Relaxed structures: amorphous SiO2/HfO2 with an oxide layer of 75% Zr and 25% Cs

Each slab has the added oxide between SiO2 below and HfO2 above. Learned potentials melted, quenched and relaxed it. DFT then relaxed only its middle, for up to 12 steps.

A slab (Cs2Hf24O109Si24Zr6), relaxed in r2SCAN:
165
Lattice="10.5 0 0 0 10.5 0 0 0 29" pbc="T T F"
O 5.556 5.339 5.044
O 2.915 6.08 5.071
O 3.831 10.454 5.084
O 4.749 7.971 5.165
O 6.627 9.704 5.188
O 1.243 9.675 5.318
Si 4.431 6.442 5.55
O 7.293 3.114 5.596
O 9.223 9.119 5.586
Si 5.069 9.499 5.623
O 1.045 4.351 5.705
O 0.517 7.113 5.703
Si 2.395 0.167 5.882
O 1.891 1.73 5.937
O 9.864 2.401 6.008
Si 6.113 4.17 6.043
Si 1.555 5.878 5.96
Si 0.204 8.68 6.095
Si 7.862 9.688 6.264
Si 0.844 2.901 6.441
O 4.822 3.277 6.515
Si 8.362 2.306 6.574
O 8.015 0.734 6.753
O 4.457 6.346 7.164
O 5.171 9.845 7.222
O 6.718 4.893 7.381
O 2.683 10.059 7.368
O 1.917 5.953 7.542
O 7.599 8.615 7.479
O 0.293 8.938 7.702
O 8.348 3.036 8.045
Si 4.509 2.993 8.095
O 0.941 3.118 8.055
Si 3.371 5.82 8.226
Si 4.021 10.445 8.204
O 3.85 1.557 8.293
Si 7.117 3.914 8.625
O 3.652 4.265 8.644
O 5.886 2.914 8.939
Si 7.512 8.518 9.1
Si 10.457 8.529 9.248
O 3.573 6.978 9.323
O 6.137 7.743 9.502
O 8.964 7.88 9.457
O 4.164 9.597 9.585
Si 0.831 3.238 9.684
O 0.935 7.377 9.806
O 7.406 4.756 9.94
Si 4.598 8.058 9.957
O 7.479 9.841 10.048
O 0.432 4.77 10.147
O 0.134 9.91 10.098
O 10.216 2.115 10.155
O 2.165 2.804 10.506
O 4.879 5.221 10.933
Si 0.923 6.153 10.878
Si 10.402 0.732 11.011
Si 6.442 4.894 11.237
O 2.395 5.944 11.488
O 4.379 7.749 11.552
Si 7.537 10.28 11.613
O 6.293 0.753 11.838
O 9.007 0.496 11.868
Si 3.933 6.174 11.883
O 1.139 0.974 12.046
O 7.043 6.133 12.035
Si 2.107 2.394 12.127
O 6.489 3.529 12.083
O 0.003 6.735 12.093
O 3.63 1.901 12.574
O 7.457 9.167 12.841
Zr 5.515 2.127 13.008
O 1.48 3.489 13.048
O 4.215 5.844 13.416
Zr 7.6 7.171 13.531
Cs 9.358 3.14 13.617
Si 10.342 6.931 13.702
O 9.116 5.956 14.114
O 9.582 8.36 14.072
Cs 2.841 9.564 14.075
O 6.987 1.019 14.373
O 1.224 6.755 14.477
O 5.612 3.491 14.772
Zr 8.403 10.023 14.76
O 6.443 6.847 15
Hf 4.82 5.673 15.288
O 9.597 0.711 15.603
O 3.676 7.163 15.916
O 4.577 0.846 15.97
Hf 6.156 2.033 15.966
O 3.319 4.389 15.96
Zr 1.572 5.463 15.971
O 0.034 4.294 16.203
O 8.091 9.244 16.591
O 7.844 2.435 17.186
O 0.337 6.522 17.413
O 5.334 5.616 17.463
O 8.193 5.811 17.593
O 2.648 9.409 17.552
Hf 9.285 0.582 17.671
O 2.723 2.298 17.721
Hf 9.22 4.009 17.72
O 5.171 9.286 17.679
O 10.392 9.387 17.694
Hf 3.863 0.557 17.844
O 10.368 2.248 17.812
O 5.274 2.484 17.77
O 2.674 5.841 17.836
Zr 9.171 7.66 17.774
Hf 3.785 7.71 17.858
Zr 3.769 4.059 18.048
O 7.613 0.486 18.911
Hf 6.577 5.809 19.05
O 7.615 7.748 19.097
Hf 1.304 2.291 19.21
Hf 6.604 2.343 19.235
Hf 1.213 5.966 19.239
Hf 6.379 9.339 19.206
Hf 1.257 9.4 19.195
O 7.655 4.02 19.289
O 10.299 4.301 19.445
O 2.377 7.694 19.435
O 2.387 0.567 19.461
O 2.317 4.086 19.509
O 5.112 0.608 19.605
O 10.318 0.553 19.633
O 5.114 7.499 19.557
O 10.262 7.584 19.63
O 5.138 4.157 19.662
O 0.962 2.354 21.284
O 6.212 2.354 21.282
O 0.964 5.854 21.286
O 6.213 5.856 21.284
O 0.966 9.349 21.289
O 6.214 9.352 21.285
O 3.686 2.362 21.478
O 8.935 2.353 21.476
O 3.684 5.865 21.48
O 8.936 5.857 21.48
O 3.686 9.36 21.479
O 8.938 9.354 21.479
Hf 4.801 0.61 21.766
Hf 10.052 0.605 21.767
Hf 4.801 4.113 21.766
Hf 10.051 4.106 21.767
Hf 4.803 7.611 21.768
Hf 10.055 7.606 21.771
Hf 2.215 2.361 22.868
Hf 7.463 2.353 22.867
Hf 2.215 5.861 22.872
Hf 7.466 5.855 22.869
Hf 2.218 9.358 22.873
Hf 7.467 9.354 22.869
O 0.92 0.61 23.241
O 6.168 0.608 23.241
O 0.919 4.111 23.242
O 6.169 4.109 23.24
O 0.924 7.605 23.247
O 6.174 7.606 23.242
O 3.361 0.612 23.291
O 8.611 0.604 23.291
O 3.362 4.112 23.292
O 8.611 4.103 23.29
O 3.367 7.613 23.299
O 8.616 7.606 23.297

A slab (Cs2Hf24O109Si24Zr6), relaxed in r2SCAN:
165
Lattice="10.5 0 0 0 10.5 0 0 0 29" pbc="T T F"
O 7.792 6.409 5.016
O 9.318 0.576 5.129
O 5.131 6.697 5.124
O 4.4 3.028 5.206
O 6.5 4.325 5.169
O 0.735 9.336 5.153
O 9.634 3.344 5.3
O 1.735 3.892 5.391
O 2.828 7.731 5.413
O 7.236 1.981 5.454
O 10.344 5.91 5.507
Si 6.416 5.857 5.59
Si 8.843 1.992 5.79
Si 5.953 2.95 5.771
O 9.013 8.357 5.769
Si 0.259 4.372 5.91
Si 9.833 9.723 5.866
Si 9.035 6.769 5.971
Si 2.049 9.017 6.011
Si 3.193 3.701 6.119
O 2.794 10.474 6.118
Si 3.943 6.858 6.226
O 3.531 5.275 6.6
O 3.059 2.506 7.241
O 6.294 5.914 7.22
O 9.304 1.963 7.359
O 5.747 2.725 7.36
Si 2.815 0.906 7.471
O 0.318 4.396 7.537
O 8.743 6.346 7.544
O 4.352 7.884 7.463
O 1.593 8.544 7.493
O 9.842 10.011 7.466
Si 10.226 0.905 8.193
O 1.346 0.961 8.162
Si 7.461 5.685 8.322
O 3.918 0.04 8.356
O 7.516 4.09 8.639
Si 4.399 8.996 8.66
Si 6.381 2.974 8.831
O 1.754 6.234 8.841
Si 0.513 5.157 8.95
Si 1.825 7.869 8.951
O 5.922 9.1 9.218
O 7.152 1.77 9.569
O 3.22 8.391 9.629
O 9.633 0.84 9.697
O 5.132 3.416 9.729
O 9.864 6.029 9.729
O 6.967 6.221 9.789
O 0.595 8.383 9.845
O 0.676 3.849 9.871
O 8.481 8.289 10.006
Si 9.845 7.522 10.402
Si 7.03 8.904 10.415
Si 8.271 1.119 10.544
O 2.911 3.688 11.03
Si 4.463 4.066 11.045
O 4.695 5.693 10.984
O 7.46 10.31 11.091
Si 1.348 3.734 11.326
Si 6.185 6.343 11.252
O 6.252 7.972 11.493
O 8.785 1.927 11.862
O 0.922 2.305 11.967
O 10.127 7.373 11.986
O 0.934 5.024 12.191
O 5.029 3.453 12.41
O 6.662 5.691 12.637
Si 10.108 1.844 12.838
Si 0.265 6.269 13.007
Cs 3.359 0.69 13.068
O 10.274 0.505 13.696
O 9.502 5.79 13.845
Zr 5.284 4.739 13.975
O 1.44 6.836 13.978
O 10.02 2.925 14.054
O 3.264 4.182 14.44
O 6.897 3.636 14.503
O 4.516 6.532 14.536
Cs 7.603 8.074 14.847
Hf 8.732 4.285 14.852
Zr 2.741 5.992 15.221
Zr 10.073 1.322 15.679
O 4.759 1.845 15.716
O 1.627 1.66 15.803
O 8.566 2.616 16.16
Hf 3.084 2.914 16.194
O 8.839 10.365 16.218
O 5.085 4.39 16.3
Zr 6.44 2.747 16.368
O 1.706 4.667 16.371
O 8.402 5.372 16.37
O 6.632 1.22 17.865
O 10.411 1.172 17.911
O 3.297 6.368 17.853
O 3.269 1.187 18.036
O 3.29 3.739 18.116
O 6.769 3.792 18.14
O 6.713 6.337 18.13
O 10.306 6.4 18.096
O 3.266 9.185 18.072
O 6.745 9.181 18.1
O 10.247 3.894 18.201
O 10.365 9.184 18.172
Hf 8.559 10.34 18.213
Hf 5.027 5.199 18.347
Zr 1.449 5.163 18.385
Hf 8.571 5.238 18.353
Zr 5 10.421 18.443
Hf 1.556 10.442 18.485
O 8.517 1.351 19.645
Hf 10.249 2.51 19.605
Hf 3.273 7.752 19.557
Hf 6.773 7.764 19.603
Hf 10.278 7.779 19.622
Hf 3.278 2.488 19.693
Hf 6.807 2.484 19.678
O 1.583 6.663 19.836
O 4.954 6.654 19.839
O 8.525 6.66 19.848
O 5.046 1.345 19.901
O 1.509 1.357 19.908
O 5.012 3.916 20.04
O 8.528 9.154 20.02
O 1.564 3.884 20.066
O 8.482 3.868 20.084
O 1.578 9.185 20.085
O 5.01 9.175 20.058
O 3.278 8.012 21.742
O 6.779 8.012 21.744
O 10.277 8.011 21.742
O 3.275 2.76 21.75
O 6.776 2.761 21.752
O 10.277 2.759 21.75
O 3.282 0.039 21.939
O 6.78 0.04 21.936
O 10.277 0.038 21.94
O 3.274 5.286 21.937
O 6.776 5.288 21.94
O 10.278 5.286 21.94
Hf 1.526 4.169 22.232
Hf 5.025 4.172 22.229
Hf 8.526 4.171 22.231
Hf 1.53 9.423 22.223
Hf 5.03 9.423 22.223
Hf 8.528 9.423 22.226
Hf 3.28 1.507 23.333
Hf 6.779 1.507 23.333
Hf 10.278 1.506 23.334
Hf 3.276 6.759 23.325
Hf 6.777 6.76 23.327
Hf 10.279 6.759 23.327
O 1.525 2.799 23.708
O 5.023 2.804 23.706
O 8.529 2.802 23.706
O 1.526 8.052 23.695
O 5.027 8.055 23.697
O 8.53 8.053 23.699
O 1.53 0.357 23.753
O 5.032 0.36 23.755
O 8.526 0.358 23.758
O 1.528 5.609 23.757
O 5.025 5.614 23.751
O 8.526 5.612 23.755

A slab (Cs2Hf24O109Si24Zr6), relaxed in r2SCAN:
165
Lattice="10.5 0 0 0 10.5 0 0 0 29" pbc="T T F"
O 3.676 7.601 5.056
O 3.082 10.198 5.189
O 2.661 4.949 5.346
O 5.307 5.463 5.271
O 2.122 2.226 5.352
O 0.123 4.007 5.548
O 5.762 9.239 5.562
Si 3.829 6.07 5.653
Si 4.127 9.036 5.735
O 0.396 0.261 5.78
O 7.866 4.524 5.805
O 7.292 7.121 5.796
Si 1.979 0.696 5.928
O 8.884 2.026 5.905
Si 1.704 3.715 5.909
O 8.358 9.813 5.859
Si 9.169 3.607 6.23
Si 6.698 5.622 6.152
Si 7.172 8.71 6.228
Si 9.377 0.523 6.358
O 3.804 6.419 7.236
O 4.008 9.13 7.351
O 2.336 0.606 7.523
O 1.901 3.538 7.512
O 6.119 5.39 7.704
O 9.402 3.874 7.815
O 7.287 8.563 7.862
O 9.405 0.626 7.985
O 8.967 6.445 8.099
Si 3.455 10.267 8.347
Si 4.685 5.792 8.427
Si 9.754 5.168 8.72
O 0.86 5.498 8.772
Si 8.414 7.812 8.773
O 4.608 0.813 8.87
Si 2.027 4.286 8.913
O 9.721 8.84 9.029
O 3.605 4.698 9.075
Si 9.77 10.461 9.389
O 4.837 6.806 9.661
O 2.808 9.634 9.714
O 0.447 0.907 9.98
O 1.567 3.33 10.127
O 6.383 9.695 10.079
O 9.219 4.972 10.243
O 7.84 7.581 10.242
Si 5.426 0.492 10.264
O 8.678 0.123 10.57
O 6.29 1.78 10.677
O 6.588 5.279 10.681
Si 1.125 2.003 11.018
Si 5.425 6.311 11.085
Si 6.947 8.612 11.108
Si 2.934 10.158 11.288
O 2.444 1.19 11.44
Si 8.029 4.977 11.376
O 4.529 10.426 11.502
O 5.836 7.699 11.811
O 7.894 3.474 11.916
Si 6.873 2.256 12.123
Cs 1.027 5.785 12.12
O 4.489 5.626 12.191
Si 8.741 10.486 12.176
O 2.275 9.13 12.342
O 0.415 2.549 12.357
O 7.831 9.098 12.418
O 8.303 6.014 12.568
O 10.206 10.449 12.745
O 7.842 1.138 12.819
O 5.66 2.462 13.128
Si 4.575 5.971 13.791
O 9.988 7.926 13.836
Zr 1.019 9.359 13.963
O 3.103 6.545 14.1
Zr 8.194 7.399 14.107
O 1.72 0.622 14.428
Zr 0.16 1.897 14.379
O 5.815 6.899 14.412
O 4.958 4.623 14.613
O 9.379 3.49 14.877
Zr 5.697 2.715 15.107
O 9.653 0.37 15.212
O 8.34 5.928 15.536
O 0.503 5.386 15.604
O 6.759 1.14 15.671
O 1.48 8.295 15.704
Cs 4.32 9.66 15.726
Si 9.503 4.796 15.796
O 7.76 8.674 15.758
Hf 2.147 6.466 15.885
O 0.855 2.457 16.31
O 6.925 3.867 16.27
Zr 5.916 5.786 16.269
Hf 8.15 10.479 16.34
O 4.283 2.543 16.469
O 4.026 6.077 16.591
O 9.401 4.413 17.503
O 6.255 7.074 17.845
O 1.741 6.617 17.876
O 6.487 9.933 17.915
O 9.377 9.675 18.01
Zr 0.549 3.054 18.051
O 9.339 7.133 18.106
O 2.142 9.493 18.055
Hf 7.541 3.373 18.169
O 5.747 4.619 18.205
O 8.899 1.849 18.306
Hf 4.231 3.165 18.319
O 2.376 3.999 18.258
Hf 0.632 8.225 18.34
Hf 7.687 8.281 18.471
O 6.182 2.151 18.951
O 3.843 1.373 19.082
O 0.811 1.471 19.333
Hf 5.729 0.287 19.539
Hf 2.411 0.099 19.59
Hf 9.53 0.418 19.609
Hf 2.341 5.669 19.594
Hf 9.417 5.81 19.677
Hf 5.662 6.01 19.678
O 3.946 6.869 19.687
O 7.843 4.353 19.916
O 0.434 4.379 19.983
O 0.63 6.957 19.995
O 7.576 7.003 20.028
O 4.125 4.358 20.135
O 0.52 9.545 20.083
O 4.173 9.621 20.133
O 7.665 9.825 20.087
O 2.357 0.29 21.737
O 5.858 0.293 21.731
O 9.348 0.292 21.733
O 2.36 5.542 21.741
O 5.862 5.545 21.743
O 9.351 5.543 21.745
O 2.362 3.013 21.93
O 5.859 3.016 21.935
O 9.357 3.017 21.933
O 2.361 8.263 21.932
O 5.863 8.262 21.936
O 9.36 8.263 21.933
Hf 0.61 4.13 22.222
Hf 4.111 4.129 22.223
Hf 7.608 4.133 22.226
Hf 0.609 9.378 22.218
Hf 4.113 9.377 22.216
Hf 7.61 9.379 22.217
Hf 2.36 1.54 23.32
Hf 5.858 1.539 23.32
Hf 9.356 1.542 23.319
Hf 2.361 6.793 23.324
Hf 5.862 6.792 23.329
Hf 9.359 6.793 23.328
O 0.602 0.245 23.689
O 4.112 0.243 23.689
O 7.605 0.246 23.691
O 0.611 2.686 23.742
O 4.107 2.685 23.749
O 7.608 2.688 23.749
O 0.611 5.496 23.696
O 4.11 5.495 23.698
O 7.607 5.496 23.707
O 0.611 7.939 23.747
O 4.111 7.937 23.747
O 7.613 7.941 23.751

A slab (Cs2Hf24O109Si24Zr6), relaxed in r2SCAN:
165
Lattice="10.5 0 0 0 10.5 0 0 0 30" pbc="T T F"
O 2.317 4.683 5.439
O 4.77 3.497 5.633
O 10.159 4.002 5.602
O 4.715 6.122 5.71
O 7.372 3.883 5.991
Si 3.841 4.795 6.032
O 1.594 2.268 6.213
Si 1.159 3.825 6.228
O 6.919 7.622 6.244
O 6.469 1.469 6.465
Si 6.066 3.047 6.516
O 2.811 0.039 6.585
Si 8.874 3.632 6.553
O 8.157 9.908 6.586
Si 5.41 7.195 6.72
O 8.982 2.022 6.847
O 4.389 8.449 6.788
O 9.612 7.793 7
Si 7.846 0.887 7.142
Si 8.081 8.376 7.127
Si 2.26 1.358 7.362
Si 3.17 9.232 7.479
O 3.602 4.779 7.631
O 1.856 8.238 7.645
O 1.033 4.197 7.815
O 8.996 4.578 7.876
O 5.712 3.369 8.088
Si 0.318 7.854 8.121
O 3.384 2.216 8.174
O 5.585 6.609 8.235
O 1.217 0.791 8.464
Si 4.162 3.597 8.573
O 7.768 0.681 8.728
Si 10.361 4.846 8.728
O 7.567 8.204 8.687
O 0.245 6.421 8.894
O 3.718 9.927 8.855
O 10.392 9.069 9.097
Si 6.368 7.434 9.391
Si 0.449 0.015 9.611
O 9.879 1.125 10.005
Si 8.283 1.283 10.126
O 5.594 8.63 10.103
O 7.958 2.874 10.235
O 4.069 3.917 10.165
O 10.168 4.306 10.249
Si 4.34 9.602 10.321
O 6.974 6.374 10.398
O 4.614 0.596 10.874
O 1.232 10.101 10.943
Si 8.972 3.709 11.205
O 3.52 8.777 11.454
O 8.001 0.606 11.579
Si 4.318 4.038 11.791
Si 6.914 5.847 11.917
Cs 10.126 7.477 11.872
O 8.242 4.901 12.002
O 5.574 4.996 12.104
Si 4.062 1.147 12.319
O 2.43 1.339 12.368
O 9.461 2.698 12.362
Si 1.334 0.149 12.479
O 4.713 2.606 12.462
O 3.031 4.636 12.549
Si 8.921 1.213 12.845
O 7.12 7.041 12.942
O 10.331 0.383 13.008
Si 3.56 9.018 13.085
O 4.409 10.416 13.327
O 1.976 9.446 13.379
O 1.058 5.851 13.78
O 4.11 7.814 13.932
Si 2.226 4.737 13.979
O 8.045 1.237 14.149
O 1.763 3.303 14.534
Zr 7.354 7.468 14.906
O 9.325 7.255 15.046
O 3.061 5.312 15.288
Cs 8.238 4.045 15.489
O 7.179 9.245 15.473
Zr 0.664 6.757 15.559
O 3.545 1.33 15.749
O 5.957 6.349 15.76
Zr 4.056 7.061 15.888
O 2.115 8.195 15.927
Zr 7.508 0.639 16.085
Zr 2.52 2.871 16.376
O 6.077 1.807 16.565
O 0.297 5.208 16.58
O 4.596 8.89 16.608
Zr 2.862 10.158 16.617
O 9.079 1.565 16.74
O 1.365 1.312 16.888
O 4.036 3.419 17.998
O 4.004 6.641 17.976
O 1.427 3.485 18.247
O 6.799 10.374 18.224
O 4.138 0.154 18.267
Hf 10.357 1.785 18.26
O 9.371 3.598 18.325
O 9.367 7.025 18.312
O 1.755 9.786 18.282
O 6.603 3.609 18.432
O 1.371 6.949 18.405
O 6.512 6.987 18.429
Hf 5.451 1.81 18.491
Hf 5.429 8.773 18.523
O 9.634 10.293 18.47
Hf 0.075 5.238 18.637
Hf 5.366 5.211 18.695
Hf 0.106 8.597 18.896
Hf 2.716 3.381 19.833
Hf 2.768 6.893 19.821
Hf 2.79 0.002 19.898
Hf 8.034 3.487 19.885
Hf 7.978 6.974 19.889
O 3.933 8.615 19.859
Hf 8.085 10.444 19.89
O 9.119 1.732 19.993
O 1.39 1.585 20.149
O 3.938 1.79 20.064
O 3.911 5.132 20.063
O 9.112 5.261 20.142
O 6.626 1.657 20.229
O 1.378 5.154 20.293
O 6.584 5.258 20.348
O 9.149 8.651 20.308
O 6.623 8.778 20.293
O 1.424 8.644 20.424
O 2.517 3.436 21.986
O 7.768 3.433 21.989
O 2.513 6.943 21.984
O 7.765 6.932 21.988
O 2.519 10.434 21.982
O 7.77 10.428 21.99
O 5.244 3.434 22.183
O 10.492 3.436 22.178
O 5.239 6.934 22.18
O 10.488 6.937 22.178
O 5.244 10.434 22.183
O 10.493 10.435 22.177
Hf 1.109 1.685 22.467
Hf 6.359 1.683 22.476
Hf 1.106 5.188 22.468
Hf 6.356 5.186 22.474
Hf 1.109 8.686 22.466
Hf 6.358 8.684 22.473
Hf 3.772 3.433 23.57
Hf 9.024 3.433 23.571
Hf 3.769 6.936 23.568
Hf 9.022 6.934 23.57
Hf 3.772 10.433 23.567
Hf 9.027 10.431 23.569
O 2.481 1.687 23.939
O 7.733 1.686 23.945
O 2.477 5.19 23.939
O 7.731 5.186 23.944
O 2.48 8.691 23.94
O 7.731 8.683 23.946
O 4.921 1.683 23.996
O 10.173 1.683 23.991
O 4.918 5.185 23.996
O 10.171 5.185 23.993
O 4.92 8.682 23.996
O 10.173 8.685 23.993

A slab (Cs2Hf24O109Si24Zr6), relaxed in r2SCAN:
165
Lattice="10.5 0 0 0 10.5 0 0 0 30" pbc="T T F"
O 1.498 8.148 5.413
O 4.139 8.991 5.542
O 9.318 9.075 5.515
O 3.448 6.298 5.832
O 6.758 9.815 5.782
Si 2.994 7.885 6.016
Si 0.307 8.926 6.204
O 0.81 10.486 6.307
Si 8.231 9.89 6.441
Si 5.265 9.789 6.468
O 5.073 0.924 6.643
O 8.931 0.849 6.832
O 4.364 3.748 6.873
O 0.397 2.699 7.085
Si 3.603 5.219 7.093
Si 0.012 1.104 7.195
Si 4.455 2.186 7.48
O 2.082 4.79 7.524
O 2.825 8.132 7.623
O 10.45 8.149 7.622
O 2.952 1.601 7.678
O 5.263 8.869 7.846
O 8.076 9.159 7.874
Si 1.056 3.74 8.194
O 4.382 6.175 8.201
O 8.307 6.559 8.293
Si 4.171 7.804 8.482
Si 9.045 8.014 8.452
O 0.596 0.721 8.693
O 5.297 2.321 8.879
Si 2.056 1.378 9.011
O 6.665 4.502 8.994
O 10.365 4.466 9
O 1.804 2.936 9.388
Si 7.506 5.801 9.568
Si 6.086 3.286 9.874
O 4.285 8.115 10.031
O 9.477 8.358 9.998
O 2.702 0.654 10.281
O 6.328 6.613 10.349
Cs 6.823 10.021 10.271
O 7.13 2.281 10.62
Si 10.084 4.577 10.607
O 8.699 5.469 10.626
O 1.468 7.491 10.68
Si 4.894 7.014 11.108
O 3.63 5.955 11.168
Si 0.167 8.361 11.159
O 5.303 3.614 11.284
O 0.953 5.098 11.307
O 9.679 3.242 11.404
O 0.752 9.851 11.472
Si 2.074 6.257 11.58
Si 2.211 0.053 11.739
Si 6.282 2.506 12.082
O 3.357 9.593 12.25
O 8.648 1.148 12.523
O 5.271 7.699 12.482
O 10.086 7.664 12.507
O 5.554 1.211 12.642
Si 8.931 2.733 12.752
O 2.073 1.21 12.897
O 7.386 3.32 12.98
O 2.072 6.583 13.17
O 7.192 9.51 13.17
Zr 5.137 9.638 13.22
Si 8.202 0.115 13.704
O 9.79 3.081 14.043
O 9.605 9.93 14.113
Zr 0.525 7.163 14.204
Si 2.196 1.688 14.438
O 2.07 3.308 14.547
O 7.61 0.944 14.971
O 4.589 9.561 15.018
O 0.987 0.947 15.307
O 10.41 5.62 15.29
O 3.528 1.499 15.389
O 0.857 8.724 15.375
Si 0.031 10.107 15.422
Cs 7.182 5.595 15.545
Zr 0.212 3.683 15.704
O 3.808 5.747 16.01
Zr 3.69 3.694 16.204
O 9.522 10.237 16.681
O 5.519 3.22 16.826
Zr 4.065 10.367 16.768
Zr 7.859 0.839 16.919
O 9.279 2.896 16.875
Si 3.916 7.084 16.948
O 2.96 8.437 16.858
O 1.924 3.486 17.019
O 5.439 7.614 17.096
O 5.98 10.451 17.233
O 3.556 1.454 18.294
O 3.411 6.654 18.447
O 7.553 1.989 18.609
O 7.765 7.359 18.635
O 3.99 4.163 18.729
O 7.527 4.54 18.713
O 0.504 7.212 18.694
Hf 6.113 8.607 18.749
O 7.86 9.903 18.697
O 0.481 1.944 18.786
Hf 5.881 3.306 18.848
O 0.46 4.464 18.826
O 4.088 9.451 18.819
O 0.625 9.696 18.828
Hf 9.328 3.212 19.015
Hf 2.213 8.354 19.048
Hf 2.15 3.104 19.056
Hf 9.431 8.46 19.154
O 5.663 7.009 20.03
Hf 3.982 0.529 20.175
O 5.663 1.766 20.207
Hf 3.986 5.734 20.204
Hf 7.517 5.923 20.203
Hf 0.549 0.6 20.281
Hf 7.508 0.67 20.304
Hf 0.523 5.861 20.27
O 9.227 1.77 20.508
O 2.33 1.724 20.558
O 5.777 4.529 20.643
O 2.299 7.005 20.575
O 9.298 7.031 20.585
O 5.927 9.736 20.612
O 2.27 4.459 20.676
O 9.219 4.511 20.694
O 2.321 9.701 20.691
O 9.316 9.735 20.747
O 0.541 0.385 22.368
O 4.026 0.378 22.362
O 7.546 0.38 22.367
O 0.543 5.635 22.362
O 4.043 5.631 22.366
O 7.524 5.633 22.367
O 4.035 3.101 22.549
O 0.537 3.112 22.565
O 7.531 3.107 22.555
O 0.541 8.358 22.555
O 4.04 8.354 22.557
O 7.543 8.358 22.564
Hf 2.289 4.225 22.846
Hf 5.781 4.227 22.85
Hf 9.284 4.223 22.848
Hf 2.29 9.475 22.848
Hf 5.789 9.469 22.846
Hf 9.293 9.476 22.854
Hf 4.033 1.638 23.943
Hf 7.534 1.641 23.945
Hf 0.541 6.891 23.945
Hf 4.038 6.887 23.949
Hf 0.537 1.639 23.951
Hf 7.538 6.887 23.951
O 2.285 0.347 24.323
O 5.784 0.347 24.31
O 9.291 0.348 24.325
O 2.291 5.598 24.317
O 5.784 5.595 24.328
O 9.286 5.597 24.314
O 2.291 2.789 24.374
O 5.781 2.787 24.374
O 9.28 2.788 24.373
O 2.288 8.039 24.375
O 5.788 8.037 24.377
O 9.293 8.037 24.377
